Relaxed crystal structures

Y3ZrTe4 (Pm-3m), relaxed in r2SCAN:
{"group": "Pm-3m", "cell": {"a": 6.124}, "sites": [["Zr", "1a", 0, 0, 0], ["Y", "3c", 0, 0.5, 0.5], ["Te", "1b", 0.5, 0.5, 0.5], ["Te", "3d", 0.5, 0, 0]]}

YGa3 (Pm-3m), relaxed in r2SCAN:
{"group": "Pm-3m", "cell": {"a": 4.247}, "sites": [["Y", "1a", 0, 0, 0], ["Ga", "3c", 0, 0.5, 0.5]]}

YSb7 (Pm-3m), relaxed in PBE:
{"group": "Pm-3m", "cell": {"a": 6.264}, "sites": [["Y", "1a", 0, 0, 0], ["Sb", "3c", 0, 0.5, 0.5], ["Sb", "1b", 0.5, 0.5, 0.5], ["Sb", "3d", 0.5, 0, 0]]}

YSn3Sb4 (Pm-3m), relaxed in PBE:
{"group": "Pm-3m", "cell": {"a": 6.234}, "sites": [["Y", "1a", 0, 0, 0], ["Sn", "3c", 0, 0.5, 0.5], ["Sb", "1b", 0.5, 0.5, 0.5], ["Sb", "3d", 0.5, 0, 0]]}

YTe7 (Pm-3m), relaxed in PBE:
{"group": "Pm-3m", "cell": {"a": 6.411}, "sites": [["Y", "1a", 0, 0, 0], ["Te", "3c", 0, 0.5, 0.5], ["Te", "1b", 0.5, 0.5, 0.5], ["Te", "3d", 0.5, 0, 0]]}

YSb4Te3 (Pm-3m), relaxed in PBE:
{"group": "Pm-3m", "cell": {"a": 6.314}, "sites": [["Y", "1a", 0, 0, 0], ["Sb", "3c", 0, 0.5, 0.5], ["Sb", "1b", 0.5, 0.5, 0.5], ["Te", "3d", 0.5, 0, 0]]}

YTe7 (Pm-3m), relaxed in r2SCAN:
{"group": "Pm-3m", "cell": {"a": 6.399}, "sites": [["Y", "1a", 0, 0, 0], ["Te", "3c", 0, 0.5, 0.5], ["Te", "1b", 0.5, 0.5, 0.5], ["Te", "3d", 0.5, 0, 0]]}

YBi3Te4 (Pm-3m), relaxed in PBE:
{"group": "Pm-3m", "cell": {"a": 6.467}, "sites": [["Y", "1a", 0, 0, 0], ["Bi", "3c", 0, 0.5, 0.5], ["Te", "1b", 0.5, 0.5, 0.5], ["Te", "3d", 0.5, 0, 0]]}

YSn3Te4 (Pm-3m), relaxed in r2SCAN:
{"group": "Pm-3m", "cell": {"a": 6.345}, "sites": [["Y", "1a", 0, 0, 0], ["Sn", "3c", 0, 0.5, 0.5], ["Te", "1b", 0.5, 0.5, 0.5], ["Te", "3d", 0.5, 0, 0]]}
